Relaxed surfaces of SrCo2Al9 (Cmc21)

Miller indices refer to the conventional cell with roughly a = 9.1 Å, b = 10.2 Å, c = 9.1 Å. A slab's termination, or an adsorbate's site, needn't be the most stable one. Unless it was free, the lattice is the bulk crystal's, which may come from another functional.

A (010) slab (54 Al, 12 Co and 6 Sr atoms), relaxed in r2SCAN:
72
Lattice="8.9235 0 0 0 8.9757 0 0 0 30.4735" pbc="T T F"
Sr 2.137 0.117 8.595
Al 4.706 4.608 8.901
Al 8.517 4.603 8.917
Al 2.141 3.317 9.012
Al 2.141 5.892 9.011
Al 6.614 2.571 9.07
Al 6.618 6.637 9.069
Al 5.317 0.116 9.282
Al 7.909 0.118 9.317
Co 4.394 2.362 10.166
Co 8.817 2.372 10.199
Co 8.82 6.834 10.197
Co 4.397 6.851 10.167
Al 0.79 4.604 11.146
Al 3.478 4.604 11.11
Al 2.146 2.123 11.268
Al 2.149 7.086 11.267
Al 3.888 0.119 11.403
Al 6.603 1.46 11.429
Al 6.606 7.749 11.428
Al 0.394 0.115 11.464
Sr 6.572 4.605 11.572
Al 8.858 2.514 12.727
Al 4.374 2.562 12.715
Al 4.375 6.648 12.714
Al 8.859 6.693 12.726
Al 4.849 0.117 13.919
Al 2.208 1.449 13.992
Sr 2.218 4.605 13.961
Al 2.209 7.761 13.991
Al 6.615 2.216 14.105
Al 6.616 6.993 14.104
Al 8.79 0.117 14.288
Al 8 4.604 14.347
Co 4.385 2.253 15.232
Co 8.847 2.468 15.242
Co 8.847 6.741 15.241
Co 4.385 6.956 15.232
Al 3.538 0.116 16.127
Al 4.328 4.604 16.185
Al 2.155 2.505 16.37
Al 2.154 6.704 16.369
Sr 6.68 0.117 16.513
Al 6.67 3.273 16.483
Al 6.67 5.937 16.481
Al 0.387 4.605 16.555
Al 4.397 2.205 17.747
Al 4.396 7.002 17.746
Al 8.837 2.16 17.759
Al 8.836 7.05 17.758
Sr 2.11 0.117 18.901
Al 2.144 3.261 19.046
Al 4.855 4.603 19.009
Al 2.141 5.948 19.045
Al 8.349 4.606 19.071
Al 6.611 2.598 19.207
Al 6.608 6.611 19.205
Al 5.252 0.116 19.328
Al 7.94 0.117 19.363
Co 4.358 2.346 20.277
Co 8.859 2.363 20.307
Co 8.856 6.85 20.307
Co 4.355 6.86 20.274
Al 0.855 4.604 21.191
Al 3.447 4.606 21.157
Al 2.156 2.15 21.405
Al 2.152 7.059 21.404
Al 6.603 1.404 21.462
Al 6.603 7.805 21.461
Al 0.244 0.12 21.573
Al 4.055 0.115 21.557
Sr 6.598 4.605 21.878

A (010) slab (54 Al, 12 Co and 6 Sr atoms), relaxed in r2SCAN with the first 24 atoms held:
72
Lattice="8.9235 0 0 0 8.9757 0 0 0 29.3693" pbc="T T F"
Sr 2.181 4.488 12.72
Al 4.887 0 12.784
Al 2.222 1.334 12.89
Al 2.222 7.642 12.89
Al 6.667 2.028 13.042
Al 6.667 6.947 13.042
Al 8.777 0 13.241
Al 8.011 4.488 13.308
Co 4.432 2.145 14.116
Co 8.894 2.343 14.149
Co 8.894 6.633 14.149
Co 4.432 6.831 14.116
Al 3.55 0 14.957
Al 4.316 4.488 15.024
Al 2.205 2.459 15.223
Al 2.205 6.516 15.223
Al 6.684 3.154 15.375
Al 6.684 5.822 15.375
Sr 6.643 0 15.545
Al 0.425 4.488 15.481
Al 4.422 2.086 16.636
Al 8.883 2.086 16.649
Al 4.422 6.89 16.636
Al 8.883 6.89 16.649
Sr 2.176 0 7.465
Al 4.848 4.488 7.824
Al 2.358 3.175 7.872
Al 2.358 5.801 7.872
Al 6.749 2.542 8.078
Al 6.749 6.434 8.078
Al 7.826 0 8.257
Co 8.84 2.099 9.205
Co 4.49 2.381 9.183
Co 4.49 6.595 9.183
Co 8.84 6.877 9.205
Al 0.49 4.488 9.294
Al 4.329 0 9.921
Al 3.496 4.488 9.976
Al 2.219 1.946 10.142
Al 2.219 7.03 10.142
Al 0.372 0 10.404
Al 6.643 1.354 10.381
Al 6.643 7.622 10.381
Sr 6.567 4.488 10.576
Al 4.386 2.404 11.619
Al 8.88 2.402 11.616
Al 4.386 6.572 11.619
Al 8.88 6.574 11.616
Sr 2.221 0 17.83
Al 5.115 4.488 17.783
Al 2.149 3.15 17.894
Al 2.149 5.826 17.894
Al 8.322 4.488 17.967
Al 6.669 2.334 18.29
Al 6.669 6.642 18.289
Al 8.068 0 18.43
Al 5.259 0 18.749
Co 4.331 2.431 18.919
Co 4.331 6.545 18.919
Co 0.057 2.287 19.17
Co 0.056 6.689 19.171
Al 3.54 4.488 19.866
Al 0.903 4.488 20.072
Al 2.283 2.138 20.297
Al 2.282 6.838 20.298
Al 0.677 0 20.58
Al 7.421 1.368 20.818
Sr 6.604 4.488 20.817
Al 7.419 7.611 20.815
Al 4.853 1.509 21.014
Al 4.852 7.465 21.014
Al 2.904 0 21.904

A (001) slab (36 Al, 8 Co and 4 Sr atoms), relaxed in r2SCAN with the first 24 atoms held:
48
Lattice="6.7338 0 0 -0.7518 6.6917 0 0 0 31.4914" pbc="T T F"
Al 3.047 1.507 12.203
Al 0.581 2.78 12.186
Al 4.825 3.496 12.203
Al 3.285 5.804 12.186
Sr 0.067 5.96 12.162
Al 5.477 1.123 13.53
Al 1.784 4.425 14.297
Co 3.421 0.085 14.413
Al 1.385 1.559 14.402
Co 6.28 3.283 14.413
Al 4.587 5.141 14.402
Al 3.857 2.571 14.868
Sr 5.915 0.732 16.623
Al 2.697 0.887 16.648
Al 5.401 3.912 16.648
Al 1.157 3.196 16.664
Al 2.935 5.185 16.664
Al 0.505 5.568 17.992
Al 4.198 2.267 18.758
Al 1.395 1.551 18.864
Co -0.298 3.409 18.875
Al 4.597 5.133 18.864
Co 2.561 6.607 18.875
Al 2.125 4.12 19.33
Sr 6.12 0.549 6.951
Al 1.057 3.263 7.815
Al 2.858 5.277 7.815
Al 3.146 1.313 8.005
Al 5.028 3.419 8.005
Al 0.442 5.624 9.001
Al 1.311 1.512 9.887
Al 4.626 5.22 9.887
Co -0.314 3.444 10.069
Co 2.525 6.619 10.069
Al 2.075 4.165 10.319
Al 5.124 1.439 10.364
Al 3.098 1.41 21.051
Al 0.72 2.9 21.131
Al 4.927 3.456 21.051
Al 3.181 5.653 21.131
Sr -0.138 6.143 21.175
Co 3.509 0.121 23.11
Co 6.253 3.191 23.11
Al 1.681 4.517 23.349
Al 1.497 1.636 23.448
Al 4.523 5.021 23.448
Al 3.885 2.547 23.473
Al 5.708 0.917 23.688
